Relaxed structures: P-6m2 WC(10-10) on Cmcm ZrSi2(010)

8 cells of WC(10-10) on 5 of ZrSi2(010), with [1-21-3] along [10-2]; the film is strained by +2.3% and +0.1% in the plane and −0.8% along its normal. The learned potential PET-MAD placed the film on the substrate, for up to three pairs of terminations. DFT then relaxed up to 6 Å on each side of the interface, with the rest of the substrate held and the rest of the film rigid, and the same atoms of each slab alone.

The interface (40 C, 40 Si, 40 W and 20 Zr atoms), relaxed in r2SCAN+rVV10:
140
Lattice="-7.3272 3.682 0 -3.6636 -7.3641 0 0 0 38.4" pbc="T T F"
Si -6.416 -5.528 6.544
Si -2.752 -5.528 6.544
Si -8.241 -3.681 6.545
Si -4.578 -3.681 6.545
Si -6.416 -1.846 6.544
Si -2.752 -1.846 6.544
Si -8.241 0.001 6.545
Si -4.578 0.001 6.545
Si -0.914 0.001 6.545
Si -6.416 1.836 6.544
Zr -4.581 -5.526 8.718
Zr -8.245 -1.844 8.718
Zr -4.581 -1.844 8.718
Zr -0.917 -1.844 8.718
Zr -4.581 1.838 8.718
Si -10.076 -3.684 9.46
Si -6.413 -3.684 9.46
Si -2.749 -3.684 9.46
Si -6.413 -0.002 9.46
Si -2.749 -0.002 9.46
Si -8.243 -3.682 11.019
Si -4.58 -3.682 11.019
Si -8.243 0 11.019
Si -4.58 0 11.019
Si -0.916 0 11.019
Zr -6.411 -5.523 11.813
Zr -2.748 -5.523 11.813
Zr -6.411 -1.841 11.813
Zr -2.748 -1.841 11.813
Zr -6.411 1.841 11.813
Si -4.58 -5.523 13.952
Si -10.075 -3.682 13.95
Si -6.411 -3.682 13.95
Si -2.748 -3.682 13.95
Si -8.243 -1.841 13.952
Si -4.58 -1.841 13.952
Si -0.916 -1.841 13.952
Si -6.411 0 13.95
Si -2.748 0 13.95
Si -4.58 1.841 13.952
Zr -8.231 -3.681 16.088
Zr -4.59 -3.683 16.088
Zr -8.233 -0.001 16.097
Zr -4.579 -0.001 16.067
Zr -0.927 -0.002 16.098
Si -6.429 -5.539 16.941
Si -10.074 -1.842 16.865
Si -6.39 -1.827 16.948
Si -2.796 -1.834 16.928
Si -6.366 1.832 16.922
Si -4.55 -5.506 18.407
Si -8.27 -1.863 18.409
Si -0.917 -1.84 18.37
Si -4.578 -1.814 18.548
Si -4.582 1.811 18.529
Zr -10.115 -3.717 19.212
Zr -6.415 -3.691 19.209
Zr -2.703 -3.656 19.216
Zr -2.656 -0.042 19.26
Zr -6.502 0.052 19.257
C -6.037 -5.094 21.099
C -6.818 -2.325 21.11
C -1.334 -0.451 21.133
C -7.856 0.404 21.127
C -4.042 -1.341 21.23
C -5.148 1.289 21.225
C -3.208 -4.171 21.285
C -9.645 -3.244 21.291
W -4.137 -6.016 21.937
W -7.827 -4.153 21.909
W -5.025 -3.264 21.909
W -2.302 -2.289 21.937
W -8.72 -1.399 21.936
W -6.886 2.24 21.935
W -5.954 -0.523 21.985
W -3.243 0.471 21.987
C -2.764 -5.548 23.621
C -6.427 -3.708 23.584
C -3.672 -2.782 23.623
C -0.931 -1.866 23.608
C -7.357 -0.958 23.606
C -1.835 0.906 23.606
C -5.519 2.73 23.622
C -4.597 -0.026 23.651
W -4.593 -4.62 24.441
W -1.846 -3.707 24.445
W -8.261 -2.796 24.441
W -5.512 -1.879 24.448
W -0.017 -0.026 24.445
W -3.679 1.827 24.449
W -2.761 -0.945 24.453
W -6.43 0.893 24.452
C -5.97 -5.089 26.119
C -3.222 -4.168 26.119
C -9.633 -3.248 26.119
C -6.885 -2.328 26.119
C -4.138 -1.407 26.119
C -1.39 -0.487 26.119
C -7.801 0.434 26.119
C -5.054 1.355 26.119
W -4.138 -6.008 26.949
W -7.801 -4.167 26.949
W -5.054 -3.247 26.949
W -2.306 -2.326 26.949
W -8.717 -1.406 26.949
W -5.97 -0.485 26.949
W -3.222 0.435 26.949
W -6.886 2.276 26.949
C -2.768 -5.549 28.611
C -6.432 -3.708 28.611
C -3.684 -2.788 28.611
C -0.937 -1.867 28.611
C -7.348 -0.947 28.611
C -4.6 -0.026 28.611
C -1.853 0.894 28.611
C -5.516 2.735 28.611
W -4.597 -4.628 29.459
W -1.849 -3.707 29.459
W -8.26 -2.787 29.459
W -5.513 -1.866 29.459
W -2.765 -0.946 29.459
W -0.017 -0.025 29.459
W -6.429 0.895 29.459
W -3.681 1.816 29.459
C -5.972 -5.089 31.162
C -3.225 -4.169 31.162
C -9.636 -3.248 31.162
C -6.888 -2.328 31.162
C -4.141 -1.407 31.162
C -1.393 -0.487 31.162
C -7.804 0.434 31.162
C -5.056 1.355 31.162
W -4.139 -6.009 31.866
W -7.803 -4.168 31.866
W -5.055 -3.248 31.866
W -2.308 -2.327 31.866
W -8.719 -1.407 31.866
W -5.971 -0.486 31.866
W -3.224 0.434 31.866
W -6.887 2.275 31.866

The strained slab of P-6m2 WC(10-10) alone (40 C and 40 W atoms), relaxed in r2SCAN+rVV10:
80
Lattice="-7.3272 3.682 0 -3.6636 -7.3641 0 0 0 24" pbc="T T F"
C -5.97 -5.091 6.738
C -3.223 -4.171 6.737
C -9.634 -3.251 6.738
C -6.886 -2.33 6.738
C -4.138 -1.409 6.738
C -1.391 -0.489 6.738
C -7.802 0.431 6.738
C -5.054 1.352 6.738
W -4.138 -6.012 7.317
W -7.802 -4.171 7.317
W -5.054 -3.251 7.317
W -2.307 -2.33 7.317
W -8.718 -1.409 7.317
W -5.97 -0.489 7.317
W -3.223 0.432 7.317
W -6.886 2.273 7.317
C -2.765 -5.552 9.026
C -6.428 -3.711 9.026
C -3.681 -2.79 9.026
C -0.933 -1.87 9.026
C -7.344 -0.949 9.026
C -4.597 -0.029 9.026
C -1.849 0.892 9.026
C -5.513 2.733 9.026
W -4.596 -4.631 9.845
W -1.849 -3.711 9.845
W -8.26 -2.79 9.845
W -5.512 -1.87 9.845
W -2.765 -0.949 9.845
W -0.017 -0.029 9.845
W -6.428 0.892 9.845
W -3.681 1.812 9.845
C -5.97 -5.092 11.518
C -3.223 -4.171 11.518
C -9.634 -3.251 11.518
C -6.886 -2.33 11.518
C -4.139 -1.41 11.518
C -1.391 -0.489 11.518
C -7.802 0.431 11.518
C -5.055 1.351 11.518
W -4.139 -6.011 12.348
W -7.802 -4.17 12.348
W -5.055 -3.25 12.348
W -2.307 -2.329 12.348
W -8.718 -1.409 12.348
W -5.971 -0.488 12.348
W -3.223 0.432 12.348
W -6.886 2.273 12.348
C -2.769 -5.552 14.01
C -6.433 -3.711 14.01
C -3.685 -2.791 14.01
C -0.938 -1.87 14.01
C -7.349 -0.95 14.01
C -4.601 -0.029 14.01
C -1.854 0.891 14.01
C -5.517 2.732 14.01
W -4.598 -4.631 14.858
W -1.85 -3.71 14.858
W -8.261 -2.79 14.858
W -5.514 -1.869 14.858
W -2.766 -0.949 14.858
W -0.018 -0.028 14.858
W -6.43 0.892 14.858
W -3.682 1.813 14.858
C -5.973 -5.092 16.561
C -3.226 -4.172 16.561
C -9.637 -3.251 16.561
C -6.889 -2.331 16.561
C -4.141 -1.41 16.561
C -1.394 -0.49 16.561
C -7.805 0.431 16.561
C -5.057 1.351 16.561
W -4.14 -6.012 17.265
W -7.804 -4.171 17.265
W -5.056 -3.251 17.265
W -2.309 -2.33 17.265
W -8.72 -1.41 17.265
W -5.972 -0.489 17.265
W -3.224 0.431 17.265
W -6.888 2.272 17.265

The interface (40 C, 40 Si, 40 W and 20 Zr atoms), relaxed in r2SCAN+rVV10:
140
Lattice="-7.3272 3.682 0 -3.6636 -7.3641 0 0 0 38.4" pbc="T T F"
Si -4.582 -5.525 6.593
Si -8.246 -1.843 6.593
Si -4.582 -1.843 6.593
Si -0.919 -1.843 6.593
Si -4.582 1.839 6.593
Zr -10.078 -3.683 7.182
Zr -6.414 -3.683 7.182
Zr -2.751 -3.683 7.182
Zr -6.414 -0.001 7.182
Zr -2.751 -0.001 7.182
Si -6.412 -5.522 9.296
Si -2.748 -5.522 9.296
Si -8.245 -3.681 9.299
Si -4.581 -3.681 9.299
Si -6.412 -1.84 9.296
Si -2.748 -1.84 9.296
Si -8.245 0.001 9.299
Si -4.581 0.001 9.299
Si -0.918 0.001 9.299
Si -6.412 1.842 9.296
Zr -4.58 -5.523 11.447
Zr -8.243 -1.841 11.447
Zr -4.58 -1.841 11.447
Zr -0.916 -1.841 11.447
Zr -4.58 1.841 11.447
Si -10.075 -3.682 12.242
Si -6.411 -3.682 12.242
Si -2.748 -3.682 12.242
Si -6.411 0 12.242
Si -2.748 0 12.242
Si -8.243 -3.682 13.783
Si -4.58 -3.682 13.783
Si -8.243 0 13.783
Si -4.58 0 13.783
Si -0.916 0 13.783
Zr -6.411 -5.523 14.578
Zr -2.748 -5.523 14.578
Zr -6.411 -1.841 14.578
Zr -2.748 -1.841 14.578
Zr -6.411 1.841 14.578
Si -4.571 -5.507 16.724
Si -10.1 -3.68 16.721
Si -6.383 -3.675 16.733
Si -2.735 -3.69 16.71
Si -8.253 -1.855 16.732
Si -4.582 -1.818 16.747
Si -2.765 0.014 16.74
Si -8.241 1.836 16.716
Si -4.572 1.825 16.736
Si -6.393 0.001 16.755
Zr -4.519 -3.621 18.84
Zr -0.997 -0.036 18.817
Zr -8.236 -3.746 18.884
Zr -8.223 0.016 18.858
Zr -4.56 -0.008 18.995
Si -10.111 -1.921 19.512
Si -6.401 1.951 19.576
Si -6.233 -5.386 19.651
Si -6.653 -1.855 19.735
Si -2.67 -1.945 19.785
C -6.659 -3.447 21.033
C -9.419 -4.462 21.145
C -1.183 -1.625 21.124
C -7.551 -0.759 21.146
C -5.693 -6.261 21.202
C -3.873 -2.594 21.175
C -3.009 -5.348 21.315
C -4.805 0.185 21.26
W -7.585 -5.35 21.934
W -4.811 -4.385 21.944
W -8.509 -2.595 21.935
W -3.923 -7.172 21.954
W -2.05 -3.515 21.951
W -5.704 -1.617 21.992
W -3.007 -0.715 21.987
W -6.652 1.086 21.957
C -6.204 -4.87 23.595
C -3.441 -3.953 23.627
C -9.848 -3.043 23.625
C -7.115 -2.125 23.605
C -1.61 -0.273 23.622
C -8.031 0.644 23.606
C -5.274 1.566 23.629
C -4.342 -1.189 23.656
W -4.362 -5.799 24.448
W -8.025 -3.955 24.442
W -5.272 -3.043 24.447
W -8.939 -1.2 24.448
W -7.107 2.483 24.448
W -2.524 -2.117 24.453
W -6.192 -0.281 24.458
W -3.444 0.655 24.459
C -5.733 -6.259 26.12
C -2.986 -5.338 26.12
C -9.397 -4.418 26.12
C -6.649 -3.497 26.12
C -3.902 -2.577 26.12
C -1.154 -1.656 26.12
C -7.565 -0.736 26.12
C -4.817 0.185 26.12
W -3.902 -7.178 26.951
W -7.565 -5.337 26.951
W -4.818 -4.417 26.951
W -2.07 -3.496 26.951
W -8.481 -2.575 26.951
W -5.734 -1.655 26.951
W -2.986 -0.735 26.951
W -6.649 1.107 26.951
C -6.196 -4.878 28.612
C -3.448 -3.958 28.612
C -9.86 -3.037 28.612
C -7.112 -2.117 28.612
C -4.364 -1.196 28.612
C -1.617 -0.276 28.612
C -8.028 0.645 28.612
C -5.28 1.565 28.612
W -4.361 -5.798 29.46
W -8.024 -3.957 29.46
W -5.277 -3.036 29.46
W -2.529 -2.116 29.46
W -8.94 -1.195 29.46
W -6.192 -0.275 29.46
W -3.445 0.646 29.46
W -7.108 2.487 29.46
C -5.736 -6.259 31.163
C -2.989 -5.338 31.163
C -9.4 -4.418 31.163
C -6.652 -3.497 31.163
C -3.904 -2.577 31.163
C -1.157 -1.656 31.163
C -7.568 -0.736 31.163
C -4.82 0.185 31.163
W -3.903 -7.179 31.867
W -7.567 -5.338 31.867
W -4.819 -4.418 31.867
W -2.072 -3.497 31.867
W -8.483 -2.577 31.867
W -5.735 -1.656 31.867
W -2.987 -0.736 31.867
W -6.651 1.105 31.867

The interface (40 C, 40 Si, 40 W and 20 Zr atoms), relaxed in r2SCAN+rVV10:
140
Lattice="-7.3272 3.682 0 -3.6636 -7.3641 0 0 0 38.4" pbc="T T F"
Zr -8.247 -3.683 6.772
Zr -4.583 -3.683 6.772
Zr -8.247 -0.001 6.772
Zr -4.583 -0.001 6.772
Zr -0.92 -0.001 6.772
Si -6.413 -5.526 7.109
Si -2.75 -5.526 7.109
Si -6.413 -1.844 7.109
Si -2.75 -1.844 7.109
Si -6.413 1.838 7.109
Si -4.581 -5.524 8.796
Si -8.244 -1.842 8.796
Si -4.581 -1.842 8.796
Si -0.917 -1.842 8.796
Si -4.581 1.84 8.796
Zr -10.076 -3.684 9.704
Zr -6.413 -3.684 9.704
Zr -2.749 -3.684 9.704
Zr -6.413 -0.002 9.704
Zr -2.749 -0.002 9.704
Si -6.411 -5.523 11.816
Si -2.748 -5.523 11.816
Si -8.243 -3.682 11.817
Si -4.58 -3.682 11.817
Si -6.411 -1.841 11.816
Si -2.748 -1.841 11.816
Si -8.243 0 11.817
Si -4.58 0 11.817
Si -0.916 0 11.817
Si -6.411 1.841 11.816
Zr -4.58 -5.523 13.954
Zr -8.243 -1.841 13.954
Zr -4.58 -1.841 13.954
Zr -0.916 -1.841 13.954
Zr -4.58 1.841 13.954
Si -10.075 -3.682 14.749
Si -6.411 -3.682 14.749
Si -2.748 -3.682 14.749
Si -6.411 0 14.749
Si -2.748 0 14.749
Si -8.242 -3.682 16.263
Si -4.573 -3.676 16.283
Si -8.244 0.019 16.288
Si -4.578 -0.018 16.288
Si -0.922 -0.006 16.284
Zr -6.422 -5.508 17.07
Zr -10.063 -1.856 17.069
Zr -6.422 -1.85 17.082
Zr -6.399 1.85 17.082
Zr -2.747 -1.841 17.239
Si -4.578 -5.522 19.023
Si -6.409 0 19.034
Si -6.365 -3.789 19.25
Si -10.117 -3.574 19.249
Si -2.875 -3.762 19.265
Si -8.148 -1.794 19.257
Si -4.653 -1.686 19.26
Si -2.617 0.081 19.266
Si -8.166 1.688 19.26
Si -4.672 1.794 19.255
C -6.415 -4.54 21.007
C -3.591 -3.657 21.018
C -10.065 -2.823 21.006
C -7.385 -1.852 21.011
C -4.556 -0.983 21.02
C -1.897 -0.025 21.018
C -8.259 0.984 21.021
C -5.43 1.854 21.01
W -4.576 -5.523 21.718
W -6.408 0 21.72
W -8.24 -3.681 21.815
W -5.494 -2.759 21.769
W -2.744 -1.841 21.843
W -9.155 -0.925 21.767
W -3.66 0.926 21.767
W -7.321 2.76 21.769
C -5.948 -5.977 23.414
C -3.203 -5.068 23.414
C -9.615 -4.147 23.437
C -6.863 -3.217 23.437
C -4.123 -2.309 23.447
C -1.365 -1.373 23.447
C -7.779 -0.454 23.416
C -5.036 0.454 23.415
W -4.118 -6.897 24.255
W -7.781 -5.066 24.262
W -5.034 -4.149 24.255
W -2.285 -3.226 24.266
W -8.697 -2.297 24.262
W -5.95 -1.377 24.254
W -3.203 -0.455 24.266
W -6.864 1.378 24.254
C -6.408 -4.603 25.928
C -3.66 -3.682 25.928
C -10.071 -2.762 25.928
C -7.323 -1.841 25.928
C -4.576 -0.921 25.928
C -1.828 0 25.928
C -8.239 0.92 25.928
C -5.492 1.841 25.928
W -4.576 -5.522 26.758
W -8.239 -3.681 26.758
W -5.492 -2.761 26.758
W -2.744 -1.84 26.758
W -9.155 -0.92 26.758
W -6.408 0.001 26.758
W -3.66 0.921 26.758
W -7.324 2.762 26.758
C -5.954 -5.984 28.42
C -3.206 -5.063 28.42
C -9.618 -4.143 28.42
C -6.87 -3.222 28.42
C -4.122 -2.302 28.42
C -1.375 -1.381 28.42
C -7.786 -0.461 28.42
C -5.038 0.46 28.42
W -4.119 -6.903 29.268
W -7.782 -5.062 29.268
W -5.035 -4.142 29.268
W -2.287 -3.221 29.268
W -8.698 -2.301 29.268
W -5.951 -1.38 29.268
W -3.203 -0.46 29.268
W -6.867 1.381 29.268
C -6.41 -4.603 30.971
C -3.663 -3.682 30.971
C -10.074 -2.762 30.971
C -7.326 -1.841 30.971
C -4.579 -0.921 30.971
C -1.831 0 30.971
C -8.242 0.92 30.971
C -5.494 1.841 30.971
W -4.577 -5.523 31.675
W -8.241 -3.682 31.675
W -5.493 -2.762 31.675
W -2.746 -1.841 31.675
W -9.157 -0.921 31.675
W -6.409 0 31.675
W -3.662 0.92 31.675
W -7.325 2.761 31.675
